Relaxed structures from a DFT study of Sb substituting for Si at the Σ5 (210)[001] symmetric tilt grain boundary in fluorite NiSi2

They can include metastable forms and reference structures, such as a clean host or a free molecule. Learned potentials proposed many of the starting structures, and made any amorphous part.

A periodic cell (Ni32SbSi63), relaxed in r2SCAN:
96
Lattice="10.7722 0 0 0 10.7722 0 0 0 10.7722" pbc="T T T"
Si 1.344 1.347 1.345
Si 3.938 1.348 1.346
Sb 6.731 1.347 1.345
Si 9.522 1.349 1.345
Si 1.345 4.055 1.345
Si 4.018 4.059 1.342
Si 6.731 4.141 1.345
Si 9.442 4.059 1.347
Si 1.344 6.732 1.345
Si 4.024 6.734 1.346
Si 6.73 6.732 1.345
Si 9.437 6.734 1.345
Si 6.731 9.328 1.346
Si 1.344 9.413 1.346
Si 4.018 9.406 1.348
Si 9.442 9.406 1.342
Ni 0.018 2.709 2.706
Ni 2.678 5.4 2.697
Ni 8.091 5.408 2.706
Ni 0.01 8.066 2.697
Ni 5.369 8.058 2.706
Ni 2.669 10.758 2.707
Ni 5.307 2.769 2.768
Ni 8.152 10.697 2.767
Si 1.348 4.047 4.046
Si 9.427 4.046 4.042
Si 1.344 6.734 4.044
Si 4.029 6.729 4.046
Si 9.431 6.735 4.046
Si 1.34 9.416 4.046
Si 4.033 9.423 4.043
Si 1.344 1.348 4.052
Si 4.018 1.343 4.058
Si 6.73 1.348 4.138
Si 9.442 1.349 4.057
Si 4.004 4.075 4.073
Si 6.732 4.059 4.057
Si 6.73 6.735 4.052
Si 6.727 9.406 4.057
Si 9.457 9.393 4.072
Ni 2.678 2.699 5.398
Ni 8.091 2.709 5.405
Ni 0.002 5.391 5.389
Ni 5.378 5.4 5.398
Ni 2.686 8.075 5.389
Ni 8.082 8.066 5.398
Ni 0.01 10.767 5.398
Ni 5.369 10.757 5.406
Si 1.345 1.346 6.731
Si 4.024 1.348 6.732
Si 6.731 1.346 6.731
Si 9.437 1.349 6.731
Si 1.345 4.047 6.731
Si 4.029 4.047 6.728
Si 9.431 4.047 6.734
Si 6.73 4.056 6.731
Si 1.344 6.731 6.731
Si 4.032 6.735 6.732
Si 6.73 6.732 6.731
Si 9.428 6.735 6.731
Si 1.344 9.422 6.731
Si 4.029 9.416 6.735
Si 6.731 9.413 6.732
Si 9.431 9.416 6.728
Ni 0.011 2.699 8.065
Ni 5.369 2.708 8.057
Ni 2.687 5.391 8.074
Ni 8.082 5.4 8.065
Ni 0.002 8.075 8.073
Ni 5.379 8.066 8.065
Ni 2.678 10.766 8.065
Ni 8.093 10.758 8.056
Si 6.731 1.348 9.325
Si 1.345 1.348 9.411
Si 4.019 1.348 9.405
Si 9.443 1.344 9.404
Si 1.341 4.047 9.416
Si 4.034 4.045 9.421
Si 6.727 4.059 9.404
Si 9.458 4.076 9.39
Si 1.345 6.734 9.42
Si 4.029 6.736 9.416
Si 6.731 6.734 9.411
Si 9.431 6.729 9.416
Si 1.347 9.417 9.416
Si 4.004 9.393 9.391
Si 6.733 9.405 9.404
Si 9.428 9.423 9.421
Ni 8.153 2.77 10.694
Ni 5.309 10.695 10.696
Ni 2.67 2.708 10.757
Ni 0.011 5.4 10.765
Ni 5.37 5.408 10.756
Ni 2.678 8.066 10.766
Ni 8.091 8.059 10.756
Ni 0.019 10.758 10.757

A periodic cell (Ni84SbSi167), relaxed in r2SCAN with the first 42 atoms held:
252
Lattice="10.7722 0 0 5.3861 12.0437 0 0 0 25.7388" pbc="T T T"
Si 12.147 4.046 0.102
Si 4.014 4.057 0.12
Ni 2.696 5.966 0.09
Si 9.455 10.068 0.102
Si 12.093 10.079 0.12
Ni 10.775 11.988 0.09
Si 9.263 4.115 0.163
Si 6.57 10.136 0.163
Si 6.797 3.93 0.279
Si 14.876 9.952 0.279
Ni 10.621 0.058 0.409
Ni 7.928 6.08 0.409
Si 1.195 1.73 1.262
Si 4.316 1.717 1.298
Si 9.155 1.817 1.287
Si 12.395 7.739 1.298
Si 6.462 7.84 1.287
Si 9.274 7.751 1.262
Ni 6.696 1.787 1.36
Ni 4.003 7.809 1.36
Ni 10.716 3.628 1.915
Ni 8.023 9.65 1.915
Ni 5.268 3.761 1.99
Ni 13.347 9.783 1.99
Si 3.988 5.501 23.761
Si 6.817 5.533 23.784
Si 9.336 5.643 23.813
Si 12.13 5.596 23.805
Si 12.068 11.523 23.761
Si 9.437 11.618 23.805
Si 14.896 11.555 23.784
Si 6.643 11.665 23.813
Ni 5.478 3.757 24.126
Ni 10.667 3.772 24.136
Ni 7.974 9.794 24.136
Ni 13.557 9.779 24.126
Si 9.615 1.795 24.716
Si 6.922 7.817 24.716
Si 6.573 1.77 24.83
Si 3.88 7.792 24.83
Si 2.765 2.062 25.245
Si 10.844 8.084 25.245
Si 12.138 5.444 2.3
Si 3.984 5.64 2.282
Si 9.447 11.466 2.307
Si 12.065 11.663 2.29
Si 6.72 5.471 2.419
Si 9.373 5.473 2.354
Si 6.678 11.494 2.352
Si 14.8 11.494 2.417
Ni 2.696 1.208 3.012
Ni 10.78 7.231 3.004
Ni 8.16 1.214 3.218
Ni 5.458 7.239 3.212
Si 6.721 2.989 3.581
Si 12.109 3.006 3.649
Si 9.424 9.031 3.639
Si 14.794 9.015 3.588
Si 4.007 3.025 3.68
Si 9.455 3.013 3.739
Si 6.758 9.038 3.727
Si 12.083 9.052 3.685
Ni 2.655 4.866 4.136
Ni 8.104 4.836 4.191
Ni 5.406 10.859 4.186
Ni 10.737 10.889 4.153
Si 1.375 0.583 4.829
Si 4.018 0.603 4.822
Si 9.465 6.604 4.823
Si 12.102 6.63 4.817
Si 6.742 0.573 4.868
Si 9.468 0.579 4.906
Si 4.029 6.607 4.855
Si 6.778 6.602 4.882
Ni 5.389 2.376 5.459
Ni 10.831 2.375 5.513
Ni 8.146 8.401 5.484
Ni 13.452 8.409 5.472
Si 4.039 4.213 5.953
Si 6.748 4.181 5.979
Si 9.45 4.195 6.01
Si 12.149 4.218 5.99
Si 6.758 10.218 5.991
Si 9.451 10.239 6.001
Si 12.11 10.24 5.992
Si 14.824 10.208 5.979
Ni 5.391 5.972 6.639
Ni 10.791 5.985 6.621
Ni 8.082 12.005 6.634
Ni 13.486 11.987 6.678
Si 4.065 1.736 7.232
Si 6.743 1.736 7.237
Si 4.048 7.788 7.244
Si 6.761 7.762 7.227
Si 1.369 1.75 7.28
Si 9.456 1.75 7.296
Si 9.461 7.768 7.252
Si 12.13 7.784 7.265
Ni 2.735 3.581 7.74
Ni 5.419 9.594 7.737
Ni 8.103 3.568 7.766
Ni 10.784 9.606 7.775
Si 6.754 5.345 8.401
Si 9.468 5.344 8.446
Si 4.062 5.362 8.42
Si 12.145 5.365 8.396
Si 6.75 11.388 8.43
Si 9.423 11.377 8.426
Si 12.157 11.353 8.487
Si 14.828 11.351 8.464
Ni 5.396 1.088 9.037
Ni 8.101 7.121 9.017
Ni 13.488 7.146 9.042
Ni 10.791 1.108 9.092
Si 4.076 2.934 9.519
Si 6.755 2.896 9.54
Si 6.778 8.973 9.518
Si 1.368 2.955 9.559
Si 4.078 8.984 9.601
Si 9.428 8.957 9.573
Si 12.118 8.982 9.636
Si 9.438 2.962 9.67
Ni 5.419 4.726 10.195
Ni 10.854 4.742 10.171
Ni 8.095 10.78 10.237
Ni 13.5 10.729 10.256
Si 4.058 6.546 10.829
Si 12.139 6.547 10.838
Si 6.686 0.369 10.938
Si 9.445 0.435 10.901
Si 1.314 0.534 10.943
Si 4.113 0.486 10.894
Si 9.41 6.414 10.914
Si 6.838 6.495 10.853
Ni 5.487 8.29 11.241
Ni 8.011 2.248 11.292
Ni 2.751 2.34 11.278
Ni 10.696 8.268 11.266
Si 6.553 10.254 11.839
Si 4.073 4.186 11.913
Si 6.886 4.195 11.853
Si 12.227 4.238 11.941
Si 9.549 10.211 11.959
Si 13.402 9.965 12.37
Ni 2.784 6.009 12.792
Ni 8.042 6.041 12.915
Ni 10.735 11.969 12.911
Si 9.529 1.789 12.989
Si 12.189 7.936 12.982
Si 4.029 7.99 12.98
Si 6.845 7.995 13.037
Si 4.185 1.948 13.072
Si 6.61 1.904 13.056
Si 1.307 2.052 13.129
Si 9.365 8.061 13.15
Ni 5.587 11.979 13.246
Sb 9.721 4.313 13.746
Si 14.973 10.32 14.13
Si 6.766 4.244 14.199
Ni 12.248 4.272 14.239
Si 7.021 10.213 14.156
Ni 9.455 10.198 14.244
Si 11.847 10.291 14.162
Si 3.802 4.279 14.275
Ni 8.056 2.344 14.818
Ni 5.437 8.419 14.809
Ni 2.814 2.236 14.858
Ni 10.923 8.25 14.853
Si 4.097 0.334 15.171
Si 6.685 0.522 15.216
Si 9.479 0.557 15.221
Si 12.208 6.388 15.202
Si 4.025 6.616 15.225
Si 6.811 6.56 15.21
Si 1.358 0.533 15.3
Si 9.45 6.617 15.383
Ni 5.356 4.804 15.885
Ni 13.466 10.826 15.883
Ni 10.69 4.792 16.078
Ni 8.006 10.811 16.096
Si 1.354 3.02 16.468
Si 4.048 9.039 16.536
Si 9.461 9.046 16.472
Si 4.055 2.963 16.597
Si 6.722 2.991 16.57
Si 9.387 2.987 16.591
Si 6.699 9.029 16.628
Si 12.149 9.012 16.573
Ni 5.404 1.131 17.049
Ni 13.499 7.183 17.047
Ni 10.751 1.162 17.064
Ni 8.047 7.207 17.091
Si 4.044 5.408 17.718
Si 6.696 5.425 17.712
Si 12.107 5.433 17.744
Si 12.139 11.427 17.713
Si 14.773 11.448 17.716
Si 9.39 5.432 17.784
Si 9.417 11.448 17.767
Si 6.695 11.453 17.782
Ni 2.688 3.633 18.362
Ni 8.021 3.633 18.385
Ni 5.322 9.659 18.391
Ni 10.782 9.652 18.36
Si 1.327 1.827 18.869
Si 4.04 1.795 18.881
Si 6.701 1.79 18.888
Si 9.403 1.815 18.874
Si 4.011 7.818 18.889
Si 6.702 7.84 18.892
Si 12.129 7.821 18.873
Si 9.416 7.852 18.881
Ni 8.06 0.026 19.517
Ni 5.365 6.041 19.51
Ni 10.771 6.072 19.547
Ni 2.682 0.05 19.553
Si 6.703 4.261 20.15
Si 9.408 4.283 20.125
Si 6.712 10.305 20.131
Si 4.012 4.247 20.167
Si 12.114 4.264 20.155
Si 9.421 10.287 20.152
Si 12.099 10.27 20.167
Si 14.779 10.286 20.152
Ni 10.741 2.447 20.631
Ni 8.051 8.471 20.636
Ni 5.366 2.419 20.651
Ni 13.449 8.44 20.655
Si 6.724 0.642 21.314
Si 1.341 0.698 21.343
Si 9.4 0.658 21.303
Si 4.031 6.66 21.312
Si 6.707 6.677 21.301
Si 9.426 6.719 21.341
Si 4.002 0.672 21.374
Si 12.083 6.693 21.372
Ni 8.072 4.924 21.908
Ni 5.376 10.945 21.912
Ni 2.675 4.901 21.954
Ni 10.754 10.923 21.95
Si 6.742 3.056 22.43
Si 9.394 3.095 22.414
Si 6.701 9.118 22.416
Si 14.822 9.076 22.432
Si 4.038 3.05 22.517
Si 12.077 3.084 22.509
Si 9.385 9.106 22.513
Si 12.118 9.072 22.516
Ni 2.653 1.309 23.138
Ni 8.068 1.268 23.113
Ni 5.377 7.288 23.11
Ni 10.733 7.331 23.138

A periodic cell (Ni84SbSi167), relaxed in r2SCAN with the first 42 atoms held:
252
Lattice="10.7722 0 0 5.3861 12.0437 0 0 0 25.7388" pbc="T T T"
Si 12.147 4.046 0.102
Si 4.014 4.057 0.12
Ni 2.696 5.966 0.09
Si 9.455 10.068 0.102
Si 12.093 10.079 0.12
Ni 10.775 11.988 0.09
Si 9.263 4.115 0.163
Si 6.57 10.136 0.163
Si 6.797 3.93 0.279
Si 14.876 9.952 0.279
Ni 10.621 0.058 0.409
Ni 7.928 6.08 0.409
Si 1.195 1.73 1.262
Si 4.316 1.717 1.298
Si 9.155 1.817 1.287
Si 12.395 7.739 1.298
Si 6.462 7.84 1.287
Si 9.274 7.751 1.262
Ni 6.696 1.787 1.36
Ni 4.003 7.809 1.36
Ni 10.716 3.628 1.915
Ni 8.023 9.65 1.915
Ni 5.268 3.761 1.99
Ni 13.347 9.783 1.99
Si 3.988 5.501 23.761
Si 6.817 5.533 23.784
Si 9.336 5.643 23.813
Si 12.13 5.596 23.805
Si 12.068 11.523 23.761
Si 9.437 11.618 23.805
Si 14.896 11.555 23.784
Si 6.643 11.665 23.813
Ni 5.478 3.757 24.126
Ni 10.667 3.772 24.136
Ni 7.974 9.794 24.136
Ni 13.557 9.779 24.126
Si 9.615 1.795 24.716
Si 6.922 7.817 24.716
Si 6.573 1.77 24.83
Si 3.88 7.792 24.83
Si 2.765 2.062 25.245
Si 10.844 8.084 25.245
Si 12.139 5.443 2.298
Si 3.986 5.64 2.277
Si 9.447 11.464 2.306
Si 12.063 11.662 2.286
Si 6.718 5.473 2.416
Si 9.375 5.473 2.352
Si 6.676 11.491 2.353
Si 14.802 11.491 2.42
Ni 2.693 1.204 3.014
Ni 10.784 7.233 2.995
Ni 8.16 1.209 3.216
Ni 5.457 7.241 3.211
Si 6.722 2.985 3.577
Si 12.108 3.004 3.647
Si 9.425 9.03 3.637
Si 14.794 9.016 3.59
Si 4.008 3.019 3.675
Si 9.453 3.01 3.735
Si 6.758 9.038 3.726
Si 12.087 9.051 3.686
Ni 2.661 4.864 4.127
Ni 10.738 10.887 4.15
Ni 8.105 4.836 4.185
Ni 5.408 10.855 4.193
Si 1.373 0.58 4.833
Si 4.015 0.594 4.824
Si 9.468 6.607 4.809
Si 12.111 6.634 4.801
Si 6.746 0.565 4.868
Si 9.466 0.574 4.906
Si 4.027 6.608 4.852
Si 6.778 6.601 4.878
Ni 5.389 2.365 5.452
Ni 10.827 2.375 5.509
Ni 8.149 8.398 5.48
Ni 13.455 8.409 5.477
Si 4.041 4.205 5.943
Si 6.744 4.173 5.958
Si 9.45 4.197 6.002
Si 12.152 4.214 5.975
Si 6.759 10.212 5.999
Si 9.45 10.239 5.997
Si 12.107 10.239 5.995
Si 14.83 10.204 5.994
Ni 5.388 5.967 6.635
Ni 10.806 5.993 6.59
Ni 8.08 11.999 6.641
Ni 13.489 11.978 6.679
Si 4.067 1.727 7.227
Si 6.74 1.724 7.234
Si 6.756 7.768 7.214
Si 1.36 1.738 7.274
Si 9.453 1.738 7.289
Si 4.053 7.792 7.25
Si 9.471 7.769 7.251
Si 12.125 7.798 7.269
Ni 2.734 3.57 7.726
Ni 8.09 3.554 7.744
Ni 5.43 9.586 7.759
Ni 10.773 9.622 7.776
Si 6.743 5.33 8.382
Si 9.488 5.324 8.387
Si 4.039 5.37 8.403
Si 12.163 5.378 8.361
Si 6.753 11.382 8.449
Si 9.405 11.38 8.448
Si 14.821 11.342 8.483
Si 12.157 11.355 8.49
Ni 5.396 1.084 9.038
Ni 8.097 7.123 8.983
Ni 13.487 7.173 9.046
Ni 10.783 1.081 9.088
Si 1.399 2.895 9.547
Si 4.071 2.926 9.511
Si 6.723 2.929 9.528
Si 9.447 2.932 9.631
Si 4.078 9.001 9.624
Si 6.783 8.986 9.557
Si 9.414 8.985 9.573
Si 12.08 8.987 9.658
Ni 10.928 4.662 10.104
Ni 5.359 4.737 10.196
Ni 13.482 10.739 10.265
Ni 8.075 10.799 10.281
Si 6.675 6.529 10.68
Si 12.16 6.55 10.833
Si 6.707 0.408 10.941
Si 4.128 0.485 10.905
Si 9.419 0.492 10.947
Si 4.008 6.563 10.861
Si 1.295 0.556 10.951
Ni 2.773 2.317 11.282
Ni 7.984 2.333 11.273
Sb 9.281 6.1 11.274
Ni 5.483 8.305 11.293
Ni 10.647 8.265 11.303
Si 4.042 4.186 11.925
Si 12.225 4.221 11.928
Si 6.899 4.286 11.876
Si 6.462 10.34 11.933
Si 9.575 10.249 11.984
Si 13.391 9.969 12.374
Ni 2.742 5.989 12.866
Ni 10.795 12.011 12.934
Ni 10.752 0.23 13.026
Si 9.403 2.094 13.014
Si 12.173 7.942 12.995
Si 3.993 8 13.005
Si 4.176 1.948 13.087
Si 6.633 1.95 13.07
Si 1.356 2.073 13.139
Si 6.857 7.778 13.077
Si 9.295 8.16 13.26
Ni 8.156 5.892 13.643
Si 7.277 9.971 14.062
Si 15.02 10.391 14.07
Si 9.617 4.189 14.18
Ni 12.089 4.201 14.192
Si 11.89 10.283 14.193
Si 6.756 4.188 14.256
Si 3.744 4.279 14.288
Ni 9.547 10.24 14.286
Ni 5.419 8.447 14.803
Ni 2.809 2.246 14.879
Ni 8.032 2.342 14.883
Ni 10.929 8.237 14.878
Si 4.098 0.361 15.205
Si 1.309 0.514 15.229
Si 6.677 0.515 15.228
Si 9.476 0.567 15.178
Si 12.174 6.344 15.166
Si 4.007 6.628 15.21
Si 6.73 6.58 15.334
Si 9.469 6.566 15.414
Ni 5.312 4.807 15.9
Ni 13.473 10.826 15.883
Ni 7.975 10.819 16.046
Ni 10.718 4.757 16.122
Si 1.359 2.986 16.497
Si 9.454 9.043 16.478
Si 14.81 9.042 16.53
Si 4.04 2.962 16.62
Si 6.691 3 16.602
Si 9.379 2.995 16.602
Si 6.697 9.024 16.614
Si 12.158 9.017 16.581
Ni 13.482 7.165 17.032
Ni 5.392 1.131 17.07
Ni 10.741 1.166 17.054
Ni 8.051 7.216 17.131
Si 4.021 5.401 17.737
Si 6.689 5.428 17.72
Si 9.392 11.443 17.749
Si 12.14 11.429 17.711
Si 14.774 11.45 17.704
Si 9.393 5.436 17.793
Si 12.122 5.418 17.77
Si 6.686 11.45 17.761
Ni 2.693 3.615 18.393
Ni 8.015 3.644 18.391
Ni 5.321 9.653 18.383
Ni 10.773 9.661 18.357
Si 1.318 1.816 18.869
Si 4.037 1.781 18.901
Si 6.701 1.787 18.899
Si 9.398 1.812 18.873
Si 4.006 7.817 18.876
Si 6.7 7.849 18.912
Si 12.122 7.822 18.866
Si 9.418 7.857 18.904
Ni 2.67 0.038 19.549
Ni 8.061 0.023 19.518
Ni 5.359 6.043 19.512
Ni 10.772 6.072 19.556
Si 9.406 4.284 20.131
Si 6.706 10.296 20.128
Si 14.78 10.286 20.145
Si 4.018 4.243 20.18
Si 6.699 4.263 20.16
Si 12.109 4.26 20.163
Si 9.417 10.286 20.155
Si 12.095 10.273 20.163
Ni 10.735 2.444 20.63
Ni 13.447 8.441 20.644
Ni 5.371 2.414 20.662
Ni 8.052 8.474 20.654
Si 6.727 0.638 21.318
Si 1.337 0.694 21.342
Si 9.397 0.655 21.305
Si 4.026 6.662 21.313
Si 6.707 6.679 21.302
Si 9.425 6.72 21.346
Si 3.998 0.668 21.369
Si 12.085 6.694 21.376
Ni 8.071 4.924 21.913
Ni 5.373 10.943 21.91
Ni 2.674 4.9 21.957
Ni 10.754 10.923 21.951
Si 6.744 3.054 22.436
Si 9.392 3.094 22.415
Si 6.698 9.121 22.421
Si 14.818 9.076 22.428
Si 4.038 3.049 22.521
Si 12.074 3.082 22.509
Si 9.386 9.108 22.519
Si 12.118 9.073 22.513
Ni 2.652 1.309 23.135
Ni 8.07 1.267 23.116
Ni 5.374 7.288 23.109
Ni 10.735 7.332 23.139

A periodic cell (Ni84SbSi167), relaxed in r2SCAN with the first 42 atoms held:
252
Lattice="10.7722 0 0 5.3861 12.0437 0 0 0 25.7388" pbc="T T T"
Si 12.147 4.046 0.102
Si 4.014 4.057 0.12
Ni 2.696 5.966 0.09
Si 9.455 10.068 0.102
Si 12.093 10.079 0.12
Ni 10.775 11.988 0.09
Si 9.263 4.115 0.163
Si 6.57 10.136 0.163
Si 6.797 3.93 0.279
Si 14.876 9.952 0.279
Ni 10.621 0.058 0.409
Ni 7.928 6.08 0.409
Si 1.195 1.73 1.262
Si 4.316 1.717 1.298
Si 9.155 1.817 1.287
Si 12.395 7.739 1.298
Si 6.462 7.84 1.287
Si 9.274 7.751 1.262
Ni 6.696 1.787 1.36
Ni 4.003 7.809 1.36
Ni 10.716 3.628 1.915
Ni 8.023 9.65 1.915
Ni 5.268 3.761 1.99
Ni 13.347 9.783 1.99
Si 3.988 5.501 23.761
Si 6.817 5.533 23.784
Si 9.336 5.643 23.813
Si 12.13 5.596 23.805
Si 12.068 11.523 23.761
Si 9.437 11.618 23.805
Si 14.896 11.555 23.784
Si 6.643 11.665 23.813
Ni 5.478 3.757 24.126
Ni 10.667 3.772 24.136
Ni 7.974 9.794 24.136
Ni 13.557 9.779 24.126
Si 9.615 1.795 24.716
Si 6.922 7.817 24.716
Si 6.573 1.77 24.83
Si 3.88 7.792 24.83
Si 2.765 2.062 25.245
Si 10.844 8.084 25.245
Si 12.139 5.444 2.305
Si 3.985 5.641 2.287
Si 9.446 11.465 2.298
Si 12.062 11.662 2.284
Si 6.72 5.471 2.42
Si 9.37 5.471 2.355
Si 6.678 11.493 2.353
Si 14.799 11.493 2.42
Ni 2.7 1.206 3.01
Ni 10.775 7.229 3.012
Ni 8.151 1.218 3.208
Ni 5.46 7.235 3.218
Si 6.714 2.992 3.589
Si 12.117 3.01 3.639
Si 9.415 9.027 3.645
Si 14.795 9.01 3.588
Si 4.004 3.029 3.683
Si 9.451 3.014 3.728
Si 6.758 9.034 3.733
Si 12.086 9.045 3.683
Ni 2.66 4.869 4.143
Ni 10.733 10.886 4.136
Ni 8.1 4.835 4.193
Ni 5.41 10.856 4.191
Si 1.383 0.58 4.827
Si 4.021 0.604 4.824
Si 9.457 6.603 4.829
Si 12.1 6.624 4.822
Si 6.721 0.584 4.85
Si 9.469 0.579 4.879
Si 4.043 6.599 4.875
Si 6.768 6.594 4.9
Ni 5.37 2.384 5.471
Ni 10.84 2.377 5.484
Ni 8.133 8.393 5.502
Ni 13.46 8.397 5.47
Si 4.029 4.22 5.982
Si 6.741 4.181 5.987
Si 9.451 4.19 5.998
Si 12.146 4.219 5.99
Si 6.75 10.213 6.006
Si 9.45 10.235 5.984
Si 12.11 10.234 5.963
Si 14.821 10.2 5.984
Ni 10.785 5.98 6.631
Ni 8.096 12.002 6.632
Ni 13.47 11.991 6.627
Ni 5.399 5.963 6.678
Si 6.734 1.749 7.246
Si 9.45 1.727 7.226
Si 1.38 1.753 7.251
Si 4.044 1.769 7.262
Si 4.04 7.769 7.273
Si 6.757 7.753 7.263
Si 9.45 7.761 7.264
Si 12.143 7.764 7.251
Ni 8.107 3.552 7.745
Ni 10.792 9.6 7.745
Ni 2.704 3.599 7.762
Ni 5.399 9.585 7.766
Si 9.445 5.347 8.418
Si 12.118 5.367 8.431
Si 6.751 11.366 8.418
Si 9.438 11.377 8.412
Si 12.139 11.381 8.414
Si 14.813 11.357 8.426
Si 4.079 5.337 8.488
Si 6.751 5.319 8.466
Ni 5.388 1.116 9.039
Ni 10.793 1.098 9.016
Ni 8.111 7.11 9.064
Ni 13.478 7.12 9.063
Si 9.455 2.912 9.534
Si 1.339 2.966 9.549
Si 6.742 8.915 9.548
Si 9.445 8.963 9.548
Si 12.154 8.968 9.545
Si 6.766 2.942 9.611
Si 4.044 2.969 9.617
Si 4.059 8.963 9.661
Ni 10.764 4.757 10.233
Ni 8.101 10.732 10.206
Ni 13.459 10.761 10.173
Ni 5.432 4.703 10.256
Si 4.055 0.519 10.834
Si 6.743 0.503 10.831
Si 9.504 0.386 10.897
Si 1.296 0.478 10.868
Si 4.029 6.414 10.904
Si 9.394 6.547 10.943
Si 12.17 6.525 10.89
Si 6.828 6.39 10.96
Ni 2.62 2.259 11.237
Ni 8.167 2.243 11.256
Ni 5.458 8.251 11.288
Ni 10.781 8.37 11.288
Si 9.238 4.199 11.834
Si 6.569 10.224 11.828
Si 12.226 4.197 11.942
Si 12.147 10.212 11.923
Si 9.482 10.255 11.979
Si 5.294 3.935 12.369
Ni 10.783 12.025 12.784
Ni 13.428 5.942 12.871
Ni 0.203 0.08 12.992
Si 4.08 1.92 12.986
Si 6.7 1.949 12.981
Si 9.554 1.944 13.037
Si 3.98 7.819 12.99
Si 6.912 7.901 13.029
Si 12.261 7.971 13.059
Si 1.344 2.086 13.15
Ni 8.282 5.92 13.194
Si 9.349 8.092 13.15
Sb 14.717 10.348 13.73
Si 9.718 4.184 14.15
Si 6.88 4.301 14.111
Si 7.012 10.232 14.145
Ni 12.155 4.193 14.236
Si 3.759 4.275 14.178
Ni 9.436 10.255 14.261
Si 11.749 10.343 14.302
Ni 8.113 2.417 14.803
Ni 5.473 8.381 14.791
Ni 2.834 2.221 14.872
Ni 10.889 8.253 14.856
Si 4.104 0.349 15.207
Si 6.698 0.611 15.236
Si 12.181 6.362 15.169
Si 4.028 6.589 15.197
Si 6.808 6.556 15.228
Si 1.32 0.52 15.257
Si 9.448 0.614 15.313
Si 9.433 6.546 15.289
Ni 5.374 4.816 15.878
Ni 13.415 10.85 15.902
Ni 10.698 4.787 16.092
Ni 7.985 10.814 16.103
Si 1.38 3.019 16.475
Si 6.725 3.028 16.534
Si 4.05 9.027 16.523
Si 9.438 9.039 16.474
Si 4.062 2.997 16.58
Si 9.398 3.001 16.621
Si 6.697 9.013 16.613
Si 12.142 8.994 16.587
Ni 13.497 7.162 17.023
Ni 5.41 1.168 17.054
Ni 10.766 1.182 17.091
Ni 8.063 7.185 17.072
Si 4.058 5.412 17.712
Si 6.694 5.428 17.711
Si 12.12 11.437 17.728
Si 14.777 11.445 17.712
Si 9.395 5.433 17.782
Si 12.12 5.432 17.753
Si 6.694 11.459 17.793
Si 9.416 11.461 17.757
Ni 2.703 3.642 18.369
Ni 8.018 3.633 18.38
Ni 5.322 9.654 18.384
Ni 10.769 9.655 18.362
Si 1.344 1.833 18.878
Si 4.046 1.806 18.879
Si 6.705 1.798 18.892
Si 9.402 1.817 18.893
Si 4.007 7.815 18.873
Si 6.71 7.837 18.88
Si 9.411 7.849 18.872
Si 12.129 7.82 18.867
Ni 8.062 0.023 19.514
Ni 5.368 6.048 19.514
Ni 10.772 6.075 19.548
Ni 2.694 0.053 19.557
Si 6.702 4.263 20.146
Si 9.411 4.285 20.124
Si 6.714 10.306 20.125
Si 14.781 10.281 20.149
Si 4.021 4.252 20.171
Si 12.118 4.269 20.155
Si 9.422 10.287 20.156
Si 12.094 10.269 20.166
Ni 10.747 2.451 20.635
Ni 13.447 8.438 20.647
Ni 8.049 8.471 20.632
Ni 5.37 2.42 20.657
Si 6.725 0.64 21.314
Si 1.347 0.698 21.344
Si 9.403 0.658 21.302
Si 4.032 6.664 21.311
Si 6.707 6.681 21.302
Si 9.425 6.721 21.339
Si 4.006 0.673 21.377
Si 12.083 6.694 21.374
Ni 8.072 4.925 21.904
Ni 5.379 10.945 21.908
Ni 2.677 4.902 21.954
Ni 10.757 10.923 21.953
Si 6.745 3.057 22.432
Si 9.395 3.097 22.414
Si 6.702 9.117 22.414
Si 14.821 9.077 22.428
Si 4.039 3.05 22.517
Si 12.079 3.085 22.512
Si 9.384 9.107 22.509
Si 12.119 9.07 22.514
Ni 2.654 1.31 23.14
Ni 8.07 1.267 23.111
Ni 5.375 7.289 23.113
Ni 10.732 7.331 23.138
